Relaxed point defects in Lu2Pr3Pt3 (P63/mcm)

Each is one defect in a periodic cell, named by the atoms that it adds and removes. Nearby atoms may have rearranged, and its site needn't be the most stable one. Unless it was free, the lattice is the bulk crystal's, which may come from another functional.

One interstitial H atom (HLu4Pr6Pt6), relaxed in r2SCAN with the lattice free:
17
Lattice="-0.0371 -0.0643 -6.417 -8.4653 -0.0119 -0.05 -4.2224 7.3372 0.05" pbc="T T T"
Pt -6.84 2.8 -5.1
Pr -1.134 1.754 -4.896
Pr -10.598 7.218 -4.896
Pr -5.383 5.323 -4.784
Pt -2.596 4.292 -4.722
Pt -7.669 7.221 -4.722
Lu -4.305 2.343 -3.275
Lu -8.502 4.766 -3.275
Pr -7.425 1.787 -1.767
Pt -1.746 2.829 -1.779
Pt -9.361 7.226 -1.779
Pr -3.208 5.367 -1.604
Pr -6.432 7.229 -1.604
Pt -5.968 4.31 -1.451
Lu -4.231 2.343 -0.067
Lu -8.54 4.831 -0.067
H -4.264 7.261 -0.017
